Relaxed structures from a DFT study of Zn on Ga's site at the As core of the 30° Shockley partial in GaAs (F-43m)

They can include metastable forms and reference structures, such as a clean host or a free molecule. Learned potentials proposed many of the starting structures, and made any amorphous part.

The defect in the dipole's cell (As288Ga287Zn, charge -2, net moment 1 μB), relaxed in r2SCAN:
576
Lattice="21.4436 -19.6645 0.9696 20.3312 19.6645 -0.8532 0 0 16.0337" pbc="T T T"
As 12.492 9.404 -0.362
Ga 28.726 10.233 -0.283
As 17.194 6.131 -0.187
As 24.152 6.125 -0.152
Ga 19.513 6.941 -0.152
Ga 26.458 6.942 -0.204
As 19.488 9.394 -0.163
As 26.429 9.391 -0.206
Ga 14.825 10.212 -0.234
Ga 21.805 10.209 -0.156
As 14.853 12.674 -0.206
Ga 17.255 3.678 -0.123
Ga 24.216 3.673 -0.099
As 21.807 12.661 -0.119
Ga 17.185 13.486 -0.13
Ga 24.118 13.483 -0.144
As 24.14 15.928 -0.07
Ga 15.218 0.408 0.032
As 17.248 15.942 -0.044
Ga 19.58 16.776 -0.014
As 12.98 -0.461 0.096
Ga 26.858 -2.857 0.235
Ga 12.984 -2.919 0.27
As 31.641 -3.583 0.394
Ga 10.735 -6.303 0.463
Ga 31.622 -6.065 0.494
As 10.758 -3.901 0.467
As 8.395 -7.002 0.603
Ga 6.101 -2.88 0.72
Ga 33.999 -2.806 0.862
As 6.159 -0.443 0.912
Ga 3.933 0.415 0.968
As 41.204 -0.425 1.11
Ga 38.924 0.411 1.167
As 4.241 2.869 1.219
As 34.16 -0.364 1.281
Ga 6.619 3.664 1.332
As 6.64 6.137 1.379
Ga 34.49 3.747 1.509
As 34.529 6.188 1.539
Ga 8.982 6.93 1.557
Ga 11.327 10.255 1.615
As 9.566 -0.595 1.738
As 11.422 2.796 1.685
As 32.189 2.996 1.676
As 13.688 6.128 1.718
Ga 29.909 7.001 1.674
As 29.894 9.437 1.697
Ga 13.728 3.665 1.791
As 27.622 6.137 1.792
Ga 16.012 6.943 1.802
As 16 9.401 1.783
As 22.965 9.393 1.844
Ga 18.325 10.214 1.838
Ga 25.275 10.214 1.807
As 25.272 12.661 1.839
As 18.434 2.857 1.905
As 25.381 2.857 1.91
Ga 20.743 3.673 1.917
Ga 27.678 3.682 1.851
As 20.681 6.125 1.86
Ga 22.992 6.941 1.853
As 18.34 12.67 1.876
Ga 20.662 13.49 1.896
As 23.219 -0.419 2.047
As 30.04 -0.406 1.954
Ga 11.758 0.359 2.023
Ga 25.518 0.405 2.009
As 20.711 15.944 1.98
Ga 23.031 16.781 1.963
As 16.297 -0.418 2.089
Ga 18.584 0.407 2.056
As 18.729 -16.789 2.212
Ga 21.046 -15.962 2.183
As 21.044 -3.686 2.189
Ga 16.409 -2.871 2.205
Ga 23.354 -2.87 2.191
As 21.109 -13.504 2.256
Ga 16.501 -12.67 2.314
Ga 23.434 -12.689 2.27
As 16.505 -10.22 2.335
As 23.452 -10.23 2.293
Ga 18.814 -9.407 2.292
Ga 25.777 -9.414 2.338
As 18.791 -6.954 2.273
As 25.767 -6.956 2.308
Ga 14.16 -6.159 2.341
Ga 21.102 -6.139 2.257
As 14.122 -3.709 2.289
As 28.05 -3.677 2.284
Ga 30.371 -2.819 2.32
Ga 28.093 -6.134 2.378
Ga 9.566 -2.968 2.385
Ga 32.168 0.656 2.377
As 30.449 -10.255 2.481
Ga 11.882 -9.445 2.462
As 11.87 -7.01 2.483
As 32.792 -6.931 2.534
Ga 7.243 -6.166 2.622
As 7.254 -3.731 2.679
Ga 35.134 -6.149 2.757
As 35.189 -3.691 2.844
Zn 7.503 0.412 2.786
Ga 37.546 -2.89 2.941
As 2.826 -0.421 2.979
Ga 0.551 0.415 3.038
As 37.783 -0.437 3.154
Ga 35.504 0.366 3.249
As 7.815 2.804 3.311
As 35.616 2.855 3.463
Ga 10.145 3.601 3.601
As 10.173 6.088 3.587
Ga 33.381 6.994 3.564
As 12.498 9.414 3.647
Ga 31.083 3.851 3.691
As 31.051 6.265 3.682
Ga 12.493 6.939 3.695
Ga 28.739 10.238 3.721
As 14.928 2.854 3.837
As 28.84 2.864 3.842
As 17.19 6.127 3.823
Ga 26.465 6.955 3.802
As 19.491 9.395 3.844
As 26.435 9.404 3.8
Ga 14.828 10.225 3.775
As 14.849 12.687 3.806
As 21.915 2.855 3.932
Ga 17.246 3.671 3.888
Ga 24.216 3.674 3.908
As 24.159 6.128 3.855
Ga 19.51 6.94 3.857
Ga 21.808 10.215 3.852
As 21.82 12.669 3.887
Ga 17.182 13.491 3.884
Ga 24.135 13.497 3.86
As 24.185 15.947 3.933
Ga 22.055 0.403 4.041
Ga 28.911 0.383 3.979
As 17.237 15.946 3.977
Ga 19.568 16.777 4
As 12.784 -0.438 4.121
As 19.762 -0.416 4.062
As 26.626 -0.42 4.056
Ga 15.079 0.406 4.057
As 22.189 -16.786 4.178
Ga 17.58 -15.965 4.235
Ga 24.53 -15.97 4.195
As 17.574 -3.689 4.213
As 24.53 -3.691 4.219
Ga 19.874 -2.868 4.182
As 17.642 -13.506 4.301
As 24.592 -13.506 4.274
Ga 19.955 -12.686 4.268
Ga 26.927 -12.691 4.342
As 19.968 -10.229 4.294
Ga 22.286 -9.413 4.293
As 15.327 -6.961 4.338
As 22.267 -6.957 4.271
Ga 17.629 -6.14 4.277
Ga 24.586 -6.144 4.296
Ga 12.937 -2.886 4.278
Ga 26.847 -2.865 4.253
As 13.05 -10.237 4.441
As 26.952 -10.225 4.355
Ga 15.35 -9.408 4.35
As 29.298 -6.932 4.408
As 31.658 -3.581 4.399
Ga 29.286 -9.408 4.46
Ga 10.683 -6.142 4.47
Ga 31.628 -6.065 4.5
As 10.644 -3.684 4.461
As 8.389 -6.985 4.606
Ga 6.166 -2.854 4.741
As 6.379 -0.412 4.82
Ga 34.039 -2.844 4.855
Ga 32.252 0.652 4.861
Ga 4.093 0.399 4.954
As 41.155 -0.423 5.137
Ga 38.87 0.412 5.208
As 4.262 2.868 5.213
As 34.373 -0.431 5.278
Ga 6.627 3.676 5.268
As 6.648 6.142 5.382
Ga 34.511 3.753 5.486
As 34.537 6.193 5.545
As 32.227 2.976 5.639
Ga 8.99 6.926 5.557
Ga 11.328 10.257 5.624
As 11.391 2.806 5.682
As 13.681 6.12 5.728
Ga 29.904 7.014 5.712
As 29.891 9.449 5.717
Ga 13.713 3.653 5.806
Ga 27.669 3.688 5.829
As 27.618 6.143 5.8
Ga 16.007 6.939 5.811
As 16 9.399 5.789
Ga 18.326 10.211 5.846
Ga 25.273 10.209 5.817
As 30.24 -0.349 5.948
As 18.433 2.857 5.912
As 25.374 2.858 5.919
Ga 20.742 3.671 5.925
As 20.681 6.124 5.868
Ga 22.992 6.939 5.859
As 22.963 9.391 5.852
As 18.346 12.667 5.881
As 25.266 12.656 5.852
Ga 20.668 13.491 5.9
Ga 18.579 0.406 6.04
Ga 25.48 0.404 6.046
As 20.724 15.945 5.98
Ga 23.045 16.786 5.956
As 16.29 -0.417 6.058
As 23.191 -0.422 6.073
Ga 11.579 0.375 6.112
As 18.719 -16.788 6.224
Ga 21.04 -15.962 6.192
As 21.038 -3.687 6.202
Ga 16.397 -2.869 6.202
Ga 23.348 -2.872 6.203
As 21.107 -13.504 6.265
Ga 16.507 -12.665 6.32
Ga 23.432 -12.685 6.276
As 16.505 -10.216 6.347
As 23.454 -10.225 6.3
Ga 18.814 -9.404 6.302
Ga 25.781 -9.409 6.347
As 18.788 -6.952 6.285
As 25.776 -6.948 6.316
Ga 14.155 -6.149 6.341
Ga 21.099 -6.14 6.268
As 14.107 -3.7 6.279
As 28.074 -3.658 6.288
Ga 30.399 -2.783 6.319
Ga 11.877 -9.427 6.445
As 11.86 -6.99 6.44
Ga 28.104 -6.121 6.384
As 30.452 -10.257 6.49
As 32.79 -6.93 6.546
Ga 7.238 -6.187 6.638
Ga 9.532 -2.955 6.557
As 7.238 -3.756 6.714
Ga 35.13 -6.146 6.777
As 35.175 -3.687 6.88
As 2.866 -0.415 6.933
Ga 7.371 0.388 6.923
Ga 37.527 -2.878 6.961
As 9.563 -0.592 7.042
Ga 0.586 0.417 7.008
As 37.703 -0.418 7.205
Ga 35.41 0.444 7.336
As 7.76 2.828 7.303
As 35.601 2.901 7.482
Ga 10.143 3.574 7.62
As 10.156 6.068 7.6
Ga 33.374 6.997 7.567
Ga 31.085 3.732 7.676
As 31.071 6.183 7.678
Ga 12.482 6.927 7.703
As 12.493 9.405 7.654
Ga 28.727 10.24 7.733
As 14.936 2.847 7.844
As 28.812 2.887 7.84
As 17.192 6.13 7.831
Ga 26.458 6.944 7.813
As 26.43 9.394 7.81
Ga 14.827 10.214 7.782
As 14.855 12.676 7.811
Ga 28.997 0.443 7.912
As 21.911 2.852 7.943
Ga 17.245 3.675 7.894
Ga 24.215 3.673 7.918
As 24.152 6.125 7.865
Ga 19.511 6.941 7.865
As 19.49 9.396 7.854
Ga 21.807 10.213 7.861
As 21.813 12.667 7.898
Ga 17.188 13.488 7.886
Ga 24.126 13.492 7.87
As 24.16 15.944 7.945
As 26.698 -0.408 8.031
As 17.252 15.943 7.973
Ga 19.585 16.777 8.001
As 12.889 -0.433 8.101
As 19.723 -0.416 8.076
Ga 15.15 0.396 8.061
Ga 22.021 0.4 8.059
As 22.199 -16.785 8.179
Ga 17.582 -15.96 8.249
Ga 24.538 -15.965 8.186
As 17.555 -3.684 8.221
As 24.54 -3.684 8.224
Ga 19.859 -2.868 8.19
As 17.642 -13.502 8.311
As 24.594 -13.504 8.276
Ga 19.956 -12.685 8.277
Ga 26.93 -12.695 8.345
As 19.972 -10.228 8.301
Ga 22.289 -9.412 8.301
As 15.31 -6.956 8.345
As 22.273 -6.956 8.278
Ga 17.616 -6.136 8.286
Ga 24.593 -6.14 8.302
Ga 12.947 -2.886 8.287
Ga 26.859 -2.857 8.252
As 13.031 -10.22 8.444
As 26.953 -10.228 8.364
Ga 15.338 -9.406 8.358
As 29.294 -6.935 8.418
As 31.642 -3.583 8.411
Ga 29.286 -9.411 8.467
Ga 10.727 -6.248 8.487
Ga 31.623 -6.066 8.511
As 10.714 -3.843 8.487
As 8.397 -6.995 8.617
Ga 6.132 -2.869 8.748
Ga 33.999 -2.806 8.878
As 6.211 -0.407 8.931
Ga 3.955 0.418 8.988
As 41.214 -0.424 9.124
Ga 38.93 0.411 9.182
As 4.228 2.874 9.229
As 34.158 -0.364 9.297
Ga 6.595 3.666 9.297
As 6.64 6.134 9.394
Ga 34.49 3.748 9.523
As 34.529 6.189 9.552
Ga 8.985 6.92 9.568
Ga 11.327 10.252 9.632
As 11.41 2.793 9.697
As 32.189 2.997 9.692
As 13.683 6.122 9.735
Ga 29.91 7.001 9.689
As 29.894 9.438 9.711
Ga 13.721 3.659 9.807
As 27.623 6.137 9.808
Ga 16.008 6.94 9.819
As 15.999 9.399 9.8
Ga 25.272 10.208 9.824
As 18.427 2.855 9.921
As 25.381 2.857 9.926
Ga 20.738 3.67 9.934
Ga 27.678 3.682 9.867
As 20.678 6.123 9.877
Ga 22.99 6.938 9.87
As 22.962 9.39 9.861
Ga 18.324 10.213 9.855
As 18.341 12.669 9.893
As 25.266 12.655 9.857
Ga 20.663 13.49 9.912
As 9.506 -0.609 9.957
As 30.04 -0.407 9.97
Ga 25.517 0.405 10.023
As 20.715 15.945 9.997
Ga 23.037 16.779 9.977
As 16.265 -0.416 10.111
As 23.219 -0.419 10.06
Ga 11.691 0.362 10.087
Ga 18.56 0.404 10.074
As 18.732 -16.789 10.228
Ga 21.049 -15.962 10.196
As 21.042 -3.687 10.202
Ga 16.393 -2.868 10.224
Ga 23.352 -2.871 10.206
As 21.111 -13.505 10.271
Ga 16.502 -12.669 10.328
Ga 23.434 -12.69 10.283
As 16.504 -10.22 10.349
As 23.453 -10.23 10.309
Ga 18.814 -9.406 10.306
As 18.79 -6.954 10.286
As 25.768 -6.957 10.325
Ga 21.101 -6.14 10.272
As 14.101 -3.695 10.301
As 28.051 -3.678 10.3
Ga 30.371 -2.82 10.337
Ga 25.778 -9.415 10.355
Ga 14.151 -6.146 10.359
Ga 28.093 -6.135 10.395
Ga 32.167 0.657 10.393
As 30.449 -10.262 10.499
Ga 11.878 -9.431 10.477
As 11.86 -6.993 10.501
Ga 9.547 -2.96 10.473
As 32.792 -6.934 10.551
Ga 7.238 -6.19 10.64
As 7.251 -3.756 10.704
Ga 35.134 -6.15 10.774
As 35.188 -3.692 10.861
Ga 7.519 0.392 10.918
Ga 37.546 -2.891 10.956
As 2.836 -0.421 10.994
Ga 0.554 0.415 11.054
As 37.782 -0.437 11.166
Ga 35.503 0.366 11.263
As 7.779 2.833 11.315
As 35.617 2.855 11.478
Ga 10.155 3.575 11.624
As 10.16 6.068 11.61
Ga 33.381 6.992 11.576
Ga 31.083 3.85 11.707
As 31.051 6.264 11.697
Ga 12.486 6.925 11.713
As 12.492 9.404 11.664
Ga 28.74 10.227 11.738
As 17.186 6.123 11.84
Ga 26.464 6.951 11.818
As 26.433 9.4 11.817
Ga 14.823 10.218 11.792
As 14.846 12.682 11.823
As 14.922 2.846 11.854
As 21.915 2.854 11.947
As 28.84 2.863 11.858
Ga 17.242 3.666 11.906
Ga 24.216 3.672 11.924
As 24.159 6.125 11.871
Ga 19.507 6.937 11.874
As 19.488 9.392 11.861
Ga 21.806 10.212 11.87
As 21.816 12.666 11.905
Ga 17.179 13.488 11.9
Ga 24.132 13.49 11.879
Ga 28.911 0.383 11.995
As 17.233 15.944 11.992
As 24.176 15.945 11.956
Ga 19.564 16.775 12.014
As 19.765 -0.418 12.068
As 26.627 -0.42 12.071
Ga 15.058 0.396 12.097
Ga 22.057 0.402 12.053
As 22.188 -16.786 12.196
Ga 17.581 -15.965 12.25
Ga 24.525 -15.963 12.209
As 17.575 -3.691 12.223
As 24.53 -3.691 12.234
Ga 19.874 -2.87 12.195
As 12.749 -0.44 12.188
As 17.642 -13.506 12.316
As 24.589 -13.504 12.291
Ga 19.955 -12.687 12.283
As 19.968 -10.229 12.308
Ga 22.286 -9.414 12.309
As 15.328 -6.963 12.347
As 22.267 -6.958 12.286
Ga 17.63 -6.142 12.291
Ga 24.586 -6.145 12.312
Ga 12.936 -2.886 12.308
Ga 26.847 -2.865 12.268
Ga 26.925 -12.695 12.358
As 13.051 -10.24 12.449
As 26.952 -10.228 12.372
Ga 15.35 -9.409 12.363
As 29.298 -6.935 12.425
As 31.657 -3.583 12.416
Ga 29.286 -9.412 12.477
Ga 10.685 -6.155 12.509
Ga 31.628 -6.067 12.516
As 10.647 -3.698 12.523
As 8.39 -6.998 12.624
Ga 6.166 -2.902 12.753
Ga 34.038 -2.845 12.871
As 6.345 -0.441 12.904
Ga 32.252 0.651 12.876
Ga 4.049 0.408 12.99
As 41.147 -0.424 13.148
Ga 38.863 0.413 13.22
As 4.245 2.87 13.236
As 34.373 -0.431 13.293
Ga 6.602 3.671 13.314
As 6.644 6.137 13.401
Ga 34.511 3.752 13.501
As 34.537 6.191 13.559
Ga 8.987 6.921 13.578
Ga 11.325 10.253 13.641
As 11.378 2.777 13.724
As 32.227 2.976 13.656
As 13.673 6.107 13.748
Ga 29.904 7.008 13.729
As 29.892 9.442 13.735
Ga 13.712 3.638 13.824
Ga 27.669 3.686 13.845
As 27.617 6.14 13.817
Ga 16.002 6.931 13.828
As 15.995 9.392 13.806
Ga 25.271 10.203 13.833
As 18.437 2.856 13.927
As 25.374 2.857 13.935
Ga 20.745 3.671 13.941
As 20.681 6.123 13.884
Ga 22.992 6.937 13.875
As 22.961 9.388 13.869
Ga 18.321 10.206 13.862
As 25.261 12.648 13.871
As 18.341 12.662 13.897
Ga 20.662 13.486 13.918
As 30.24 -0.35 13.964
As 20.712 15.94 13.996
Ga 23.03 16.78 13.979
As 16.319 -0.425 14.065
As 23.194 -0.422 14.086
Ga 18.601 0.405 14.051
Ga 25.481 0.403 14.061
As 18.717 -16.788 14.241
Ga 21.039 -15.961 14.211
As 21.04 -3.688 14.215
Ga 16.412 -2.877 14.22
Ga 23.349 -2.872 14.218
Ga 11.615 0.362 14.247
As 21.105 -13.503 14.281
Ga 16.507 -12.667 14.335
Ga 23.43 -12.685 14.296
As 23.453 -10.225 14.317
Ga 18.815 -9.406 14.318
As 18.79 -6.955 14.299
As 25.775 -6.949 14.332
Ga 21.1 -6.141 14.284
As 14.125 -3.716 14.29
As 28.073 -3.658 14.304
Ga 30.399 -2.783 14.335
As 16.506 -10.219 14.36
Ga 25.78 -9.41 14.364
Ga 14.165 -6.164 14.356
Ga 28.104 -6.121 14.4
As 30.45 -10.262 14.508
Ga 11.883 -9.452 14.46
As 11.875 -7.02 14.456
As 32.788 -6.933 14.562
Ga 9.532 -3.014 14.629
Ga 7.236 -6.209 14.653
As 7.229 -3.779 14.739
Ga 35.128 -6.148 14.793
As 35.173 -3.688 14.896
Ga 37.525 -2.878 14.977
As 2.832 -0.42 14.956
Ga 0.561 0.418 15.023
Ga 7.324 0.402 15.01
As 9.518 -0.625 15.247
As 37.7 -0.418 15.221
As 7.753 2.833 15.338
Ga 35.408 0.444 15.352
As 35.599 2.902 15.499
As 10.152 6.071 15.623
Ga 33.376 6.988 15.585
Ga 10.145 3.579 15.655
Ga 31.085 3.73 15.693
As 31.071 6.181 15.696
Ga 12.481 6.926 15.723
Ga 28.997 0.442 15.929
As 14.946 2.849 15.862
As 28.812 2.886 15.857
As 26.697 -0.408 16.049
As 21.914 2.852 15.959
As 19.737 -0.417 16.09
Ga 22.031 0.4 16.074
As 22.194 -16.785 16.199
Ga 24.535 -15.966 16.223
As 17.567 -3.69 16.237
As 24.539 -3.684 16.241
Ga 19.868 -2.869 16.207
Ga 17.58 -15.96 16.266
As 17.641 -13.501 16.328
As 24.591 -13.505 16.296
Ga 19.955 -12.685 16.295
As 19.971 -10.228 16.318
Ga 22.288 -9.412 16.319
As 22.272 -6.955 16.295
Ga 17.623 -6.142 16.302
Ga 24.592 -6.14 16.319
Ga 26.927 -12.697 16.369
As 26.951 -10.229 16.38
Ga 15.342 -9.414 16.375
As 15.319 -6.965 16.362
As 29.293 -6.933 16.434
As 13.036 -10.232 16.463
Ga 29.284 -9.409 16.484
